Relaxed structures from a DFT study of CH2CHCHCCH2 adsorbed on Mo(111)

They can include metastable forms and reference structures, such as a clean host or a free molecule. Learned potentials proposed many of the starting structures, and made any amorphous part.

A slab (C5H6Mo84), relaxed in rev-vdW-DF2 with the first 42 atoms held:
95
Lattice="11.7814 0 0 -5.8907 10.203 0 0 0 25" pbc="T T F"
Mo 9.257 0.486 6
Mo 1.683 1.943 6
Mo 5.891 3.401 6
Mo -1.683 4.859 6
Mo 2.525 6.316 6
Mo 6.732 7.774 6
Mo -0.841 9.231 6
Mo 6.732 0.972 6.909
Mo -0.841 2.429 6.909
Mo 3.366 3.887 6.909
Mo 7.574 5.344 6.909
Mo 0 6.802 6.909
Mo 4.208 8.26 6.909
Mo -3.366 9.717 6.909
Mo 0 0 7.818
Mo 4.208 1.458 7.818
Mo 8.415 2.915 7.818
Mo 0.842 4.373 7.818
Mo 5.049 5.83 7.818
Mo -2.525 7.288 7.818
Mo 1.683 8.745 7.818
Mo 9.257 0.486 8.727
Mo 1.683 1.943 8.727
Mo 5.891 3.401 8.727
Mo -1.683 4.859 8.727
Mo 2.525 6.316 8.727
Mo 6.732 7.774 8.727
Mo -0.841 9.231 8.727
Mo 6.732 0.972 9.636
Mo -0.841 2.429 9.636
Mo 3.366 3.887 9.636
Mo 7.574 5.344 9.636
Mo 0 6.802 9.636
Mo 4.208 8.26 9.636
Mo -3.366 9.717 9.636
Mo 0 0 10.545
Mo 4.208 1.458 10.545
Mo 8.415 2.915 10.545
Mo 0.842 4.373 10.545
Mo 5.049 5.83 10.545
Mo -2.525 7.288 10.545
Mo 1.683 8.745 10.545
Mo 9.26 0.487 11.465
Mo 1.682 1.942 11.46
Mo 5.889 3.405 11.468
Mo -1.683 4.867 11.474
Mo 2.519 6.317 11.47
Mo 6.734 7.769 11.47
Mo -0.846 9.229 11.464
Mo 6.727 0.962 12.385
Mo -0.842 2.425 12.392
Mo 3.366 3.889 12.379
Mo 7.571 5.346 12.406
Mo -0.01 6.807 12.392
Mo 4.201 8.255 12.36
Mo -3.372 9.703 12.388
Mo 4.206 1.459 13.292
Mo 8.408 2.923 13.301
Mo 0.821 4.381 13.293
Mo 5.038 5.851 13.317
Mo -2.488 7.279 13.332
Mo 1.683 8.742 13.289
Mo 5.873 10.179 13.292
Mo 9.236 0.481 14.205
Mo 1.678 1.922 14.221
Mo 2.483 6.323 14.183
Mo 6.747 7.76 14.248
Mo -0.841 9.239 14.238
Mo 5.886 3.414 14.259
Mo -1.666 4.86 14.272
Mo 6.72 0.972 15.022
Mo -0.835 2.389 15.017
Mo 3.345 3.888 15.001
Mo 7.561 5.346 15.045
Mo -3.391 9.721 15.019
Mo 4.188 8.252 15.134
Mo 0.057 6.791 15.212
Mo 4.181 1.456 15.742
Mo 8.398 2.91 15.74
Mo 0.856 4.317 15.78
Mo 4.989 5.798 15.776
Mo -2.584 7.3 15.77
Mo 5.859 10.168 15.793
Mo 1.596 8.827 15.861
C 3.398 8.066 17.066
C 0.778 5.925 17.316
C 4.564 8.973 17.325
H 1.771 5.401 17.453
C 0.946 7.376 17.595
H 4.258 9.957 17.749
C 2.223 8.047 17.858
H 5.362 8.507 17.93
H 0.011 5.472 17.972
H 0.152 7.783 18.23
H 2.204 8.74 18.713

A slab (C5H6Mo84), relaxed in rev-vdW-DF2 with the first 42 atoms held:
95
Lattice="11.7814 0 0 -5.8907 10.203 0 0 0 25" pbc="T T F"
Mo 9.257 0.486 6
Mo 1.683 1.943 6
Mo 5.891 3.401 6
Mo -1.683 4.859 6
Mo 2.525 6.316 6
Mo 6.732 7.774 6
Mo -0.841 9.231 6
Mo 6.732 0.972 6.909
Mo -0.841 2.429 6.909
Mo 3.366 3.887 6.909
Mo 7.574 5.344 6.909
Mo 0 6.802 6.909
Mo 4.208 8.26 6.909
Mo -3.366 9.717 6.909
Mo 0 0 7.818
Mo 4.208 1.458 7.818
Mo 8.415 2.915 7.818
Mo 0.842 4.373 7.818
Mo 5.049 5.83 7.818
Mo -2.525 7.288 7.818
Mo 1.683 8.745 7.818
Mo 9.257 0.486 8.727
Mo 1.683 1.943 8.727
Mo 5.891 3.401 8.727
Mo -1.683 4.859 8.727
Mo 2.525 6.316 8.727
Mo 6.732 7.774 8.727
Mo -0.841 9.231 8.727
Mo 6.732 0.972 9.636
Mo -0.841 2.429 9.636
Mo 3.366 3.887 9.636
Mo 7.574 5.344 9.636
Mo 0 6.802 9.636
Mo 4.208 8.26 9.636
Mo -3.366 9.717 9.636
Mo 0 0 10.545
Mo 4.208 1.458 10.545
Mo 8.415 2.915 10.545
Mo 0.842 4.373 10.545
Mo 5.049 5.83 10.545
Mo -2.525 7.288 10.545
Mo 1.683 8.745 10.545
Mo 9.258 0.488 11.458
Mo 1.685 1.937 11.479
Mo 5.887 3.402 11.46
Mo -1.682 4.861 11.466
Mo 2.523 6.318 11.462
Mo 6.737 7.779 11.47
Mo -0.85 9.234 11.467
Mo 6.726 0.972 12.384
Mo -0.838 2.416 12.398
Mo 3.36 3.882 12.387
Mo 7.584 5.354 12.389
Mo -0.003 6.801 12.397
Mo 4.201 8.257 12.383
Mo -3.365 9.726 12.376
Mo 4.176 1.445 13.309
Mo 8.419 2.921 13.283
Mo 0.835 4.361 13.273
Mo 5.052 5.83 13.285
Mo -2.529 7.308 13.307
Mo 1.673 8.738 13.286
Mo -5.882 10.199 13.302
Mo 9.229 0.476 14.238
Mo -0.839 9.26 14.248
Mo 1.666 1.952 14.308
Mo 5.909 3.403 14.253
Mo -1.64 4.861 14.268
Mo 2.505 6.323 14.282
Mo 6.708 7.792 14.251
Mo 6.733 0.977 15.013
Mo 3.402 3.947 15.011
Mo 7.601 5.363 15.011
Mo -0.01 6.824 15.033
Mo 4.188 8.248 15.019
Mo -0.907 2.411 15.063
Mo -3.375 9.666 15.153
Mo 8.379 2.918 15.748
Mo 5.062 5.821 15.744
Mo 1.676 8.751 15.745
Mo 4.282 1.615 15.78
Mo 0.911 4.358 15.813
Mo -2.516 7.263 15.792
Mo 5.699 10.194 15.81
C 0.807 2.074 16.571
C 2.056 1.192 16.697
C -4.147 10.038 17.163
H 2.88 1.736 17.309
C -3.086 9.036 17.35
C 0.665 3.075 17.608
H -5.124 9.848 17.697
H -2.157 9.395 17.818
H -3.474 8.128 17.855
H -0.34 3.342 17.958
H 1.443 3.141 18.384

A slab (C5H6Mo84), relaxed in rev-vdW-DF2 with the first 42 atoms held:
95
Lattice="11.7814 0 0 -5.8907 10.203 0 0 0 25" pbc="T T F"
Mo 9.257 0.486 6
Mo 1.683 1.943 6
Mo 5.891 3.401 6
Mo -1.683 4.859 6
Mo 2.525 6.316 6
Mo 6.732 7.774 6
Mo -0.841 9.231 6
Mo 6.732 0.972 6.909
Mo -0.841 2.429 6.909
Mo 3.366 3.887 6.909
Mo 7.574 5.344 6.909
Mo 0 6.802 6.909
Mo 4.208 8.26 6.909
Mo -3.366 9.717 6.909
Mo 0 0 7.818
Mo 4.208 1.458 7.818
Mo 8.415 2.915 7.818
Mo 0.842 4.373 7.818
Mo 5.049 5.83 7.818
Mo -2.525 7.288 7.818
Mo 1.683 8.745 7.818
Mo 9.257 0.486 8.727
Mo 1.683 1.943 8.727
Mo 5.891 3.401 8.727
Mo -1.683 4.859 8.727
Mo 2.525 6.316 8.727
Mo 6.732 7.774 8.727
Mo -0.841 9.231 8.727
Mo 6.732 0.972 9.636
Mo -0.841 2.429 9.636
Mo 3.366 3.887 9.636
Mo 7.574 5.344 9.636
Mo 0 6.802 9.636
Mo 4.208 8.26 9.636
Mo -3.366 9.717 9.636
Mo 0 0 10.545
Mo 4.208 1.458 10.545
Mo 8.415 2.915 10.545
Mo 0.842 4.373 10.545
Mo 5.049 5.83 10.545
Mo -2.525 7.288 10.545
Mo 1.683 8.745 10.545
Mo 9.255 0.488 11.466
Mo 1.675 1.951 11.469
Mo 5.88 3.407 11.46
Mo -1.677 4.855 11.474
Mo 2.523 6.308 11.471
Mo 6.737 7.779 11.464
Mo -0.838 9.224 11.46
Mo 6.719 0.973 12.331
Mo -0.852 2.436 12.413
Mo 3.347 3.876 12.389
Mo 7.577 5.336 12.383
Mo 0.007 6.788 12.402
Mo 4.202 8.258 12.389
Mo -3.364 9.723 12.392
Mo -0.004 0.01 13.303
Mo 4.202 1.458 13.277
Mo 8.387 2.898 13.315
Mo 0.867 4.357 13.337
Mo 5.038 5.836 13.284
Mo -2.527 7.279 13.297
Mo 1.68 8.746 13.293
Mo 5.846 3.416 14.15
Mo 9.257 0.506 14.222
Mo 6.739 7.795 14.23
Mo -0.854 9.223 14.218
Mo 1.696 1.936 14.267
Mo -1.684 4.839 14.274
Mo 2.54 6.299 14.268
Mo 6.723 0.921 15.043
Mo 7.562 5.316 15.011
Mo 0.014 6.811 15.032
Mo 4.193 8.278 15.013
Mo -3.35 9.726 15.033
Mo -0.884 2.429 15.052
Mo 3.426 3.863 15.194
Mo 11.767 -0.001 15.745
Mo -2.526 7.287 15.737
Mo 4.236 1.418 15.836
Mo 8.155 2.923 15.848
Mo 0.775 4.367 15.775
Mo 5.065 5.888 15.765
Mo 1.684 8.775 15.785
C 6.493 1.769 17.086
C 7.085 0.408 17.278
C 4.456 4.454 17.329
H 5.569 4.677 17.433
H 8.137 0.405 17.618
C 4.236 3.04 17.642
C 5.229 1.996 17.753
H 0.565 9.922 17.882
H 3.861 5.124 17.975
H 3.358 2.848 18.267
H 4.943 1.217 18.48

A slab (C5H6Mo84), relaxed in rev-vdW-DF2 with the first 42 atoms held:
95
Lattice="11.7814 0 0 -5.8907 10.203 0 0 0 25" pbc="T T F"
Mo 9.257 0.486 6
Mo 1.683 1.943 6
Mo 5.891 3.401 6
Mo -1.683 4.859 6
Mo 2.525 6.316 6
Mo 6.732 7.774 6
Mo -0.841 9.231 6
Mo 6.732 0.972 6.909
Mo -0.841 2.429 6.909
Mo 3.366 3.887 6.909
Mo 7.574 5.344 6.909
Mo 0 6.802 6.909
Mo 4.208 8.26 6.909
Mo -3.366 9.717 6.909
Mo 0 0 7.818
Mo 4.208 1.458 7.818
Mo 8.415 2.915 7.818
Mo 0.842 4.373 7.818
Mo 5.049 5.83 7.818
Mo -2.525 7.288 7.818
Mo 1.683 8.745 7.818
Mo 9.257 0.486 8.727
Mo 1.683 1.943 8.727
Mo 5.891 3.401 8.727
Mo -1.683 4.859 8.727
Mo 2.525 6.316 8.727
Mo 6.732 7.774 8.727
Mo -0.841 9.231 8.727
Mo 6.732 0.972 9.636
Mo -0.841 2.429 9.636
Mo 3.366 3.887 9.636
Mo 7.574 5.344 9.636
Mo 0 6.802 9.636
Mo 4.208 8.26 9.636
Mo -3.366 9.717 9.636
Mo 0 0 10.545
Mo 4.208 1.458 10.545
Mo 8.415 2.915 10.545
Mo 0.842 4.373 10.545
Mo 5.049 5.83 10.545
Mo -2.525 7.288 10.545
Mo 1.683 8.745 10.545
Mo 9.255 0.49 11.466
Mo 1.684 1.941 11.461
Mo 5.886 3.404 11.47
Mo -1.685 4.854 11.473
Mo 2.522 6.32 11.468
Mo 6.728 7.77 11.464
Mo -0.837 9.232 11.466
Mo 6.733 0.973 12.393
Mo -0.832 2.427 12.386
Mo 3.36 3.885 12.394
Mo 7.562 5.338 12.381
Mo -0.01 6.804 12.366
Mo 4.197 8.254 12.383
Mo -3.362 9.699 12.387
Mo 4.204 1.458 13.301
Mo 8.399 2.927 13.309
Mo 0.835 4.398 13.306
Mo 5.053 5.823 13.313
Mo -2.505 7.272 13.273
Mo 1.663 8.736 13.309
Mo 5.889 10.2 13.292
Mo 9.244 0.496 14.237
Mo 1.68 1.921 14.238
Mo -1.689 4.857 14.189
Mo 2.506 6.304 14.222
Mo 6.724 7.778 14.234
Mo -0.858 9.237 14.236
Mo 5.885 3.412 14.278
Mo 6.727 0.961 15.027
Mo -0.819 2.438 15.01
Mo 3.331 3.885 15.034
Mo 4.185 8.264 15.011
Mo -3.37 9.68 15.021
Mo 7.567 5.365 15.104
Mo 0.004 6.828 15.142
Mo 11.756 0.001 15.74
Mo 4.193 1.444 15.742
Mo 8.422 2.824 15.755
Mo 4.988 5.859 15.76
Mo -2.627 7.259 15.846
Mo 1.706 8.767 15.804
Mo 0.911 4.332 15.859
H -1.553 4.726 16.998
C 0.206 5.921 17.155
C -1.215 5.731 17.309
C 0.773 7.244 17.34
H 8.006 4.952 17.623
C 8.135 6.051 17.553
H 1.868 7.236 17.552
C -2.274 6.503 17.864
H 0.214 7.959 17.968
H 7.328 6.57 18.081
H -2.099 7.368 18.515

A slab (C5H6Mo84), relaxed in rev-vdW-DF2 with the first 42 atoms held:
95
Lattice="11.7814 0 0 -5.8907 10.203 0 0 0 25" pbc="T T F"
Mo 9.257 0.486 6
Mo 1.683 1.943 6
Mo 5.891 3.401 6
Mo -1.683 4.859 6
Mo 2.525 6.316 6
Mo 6.732 7.774 6
Mo -0.841 9.231 6
Mo 6.732 0.972 6.909
Mo -0.841 2.429 6.909
Mo 3.366 3.887 6.909
Mo 7.574 5.344 6.909
Mo 0 6.802 6.909
Mo 4.208 8.26 6.909
Mo -3.366 9.717 6.909
Mo 0 0 7.818
Mo 4.208 1.458 7.818
Mo 8.415 2.915 7.818
Mo 0.842 4.373 7.818
Mo 5.049 5.83 7.818
Mo -2.525 7.288 7.818
Mo 1.683 8.745 7.818
Mo 9.257 0.486 8.727
Mo 1.683 1.943 8.727
Mo 5.891 3.401 8.727
Mo -1.683 4.859 8.727
Mo 2.525 6.316 8.727
Mo 6.732 7.774 8.727
Mo -0.841 9.231 8.727
Mo 6.732 0.972 9.636
Mo -0.841 2.429 9.636
Mo 3.366 3.887 9.636
Mo 7.574 5.344 9.636
Mo 0 6.802 9.636
Mo 4.208 8.26 9.636
Mo -3.366 9.717 9.636
Mo 0 0 10.545
Mo 4.208 1.458 10.545
Mo 8.415 2.915 10.545
Mo 0.842 4.373 10.545
Mo 5.049 5.83 10.545
Mo -2.525 7.288 10.545
Mo 1.683 8.745 10.545
Mo 9.253 0.49 11.473
Mo 1.679 1.944 11.454
Mo 5.894 3.403 11.47
Mo -1.684 4.852 11.47
Mo 2.529 6.324 11.467
Mo 6.732 7.77 11.467
Mo -0.84 9.225 11.463
Mo -3.367 9.713 12.323
Mo 6.724 0.976 12.408
Mo -0.857 2.417 12.383
Mo 3.368 3.888 12.375
Mo 7.577 5.337 12.4
Mo -0.002 6.795 12.406
Mo 4.213 8.267 12.405
Mo 4.186 1.442 13.288
Mo 8.42 2.902 13.32
Mo 0.837 4.377 13.287
Mo 5.037 5.826 13.308
Mo -2.523 7.283 13.297
Mo 1.68 8.75 13.31
Mo -5.884 10.202 13.303
Mo 1.664 1.953 14.113
Mo 6.71 7.775 14.233
Mo -0.845 9.253 14.231
Mo 9.255 0.481 14.276
Mo 5.875 3.376 14.269
Mo -1.672 4.844 14.268
Mo 2.519 6.338 14.255
Mo 3.355 3.87 15.029
Mo 7.578 5.35 15.028
Mo -0.018 6.799 15.04
Mo -3.356 9.665 15.024
Mo 6.671 0.976 15.054
Mo -0.81 2.409 15.095
Mo 4.227 8.282 15.051
Mo 5.052 5.841 15.748
Mo 1.677 8.747 15.747
Mo 0.101 0.031 15.846
Mo 4.024 1.509 15.841
Mo 8.36 2.907 15.759
Mo 0.877 4.318 15.774
Mo -2.542 7.292 15.791
C 1.983 0.151 17.063
C -3.197 9.07 17.266
H -0.225 1.845 17.369
C 0.384 2.795 17.364
H -3.859 8.248 17.616
C 2.495 1.364 17.66
C 1.784 2.601 17.71
H -2.262 9.125 17.855
H -0.131 3.519 18.021
H 2.242 3.379 18.329
H 3.3 1.271 18.415
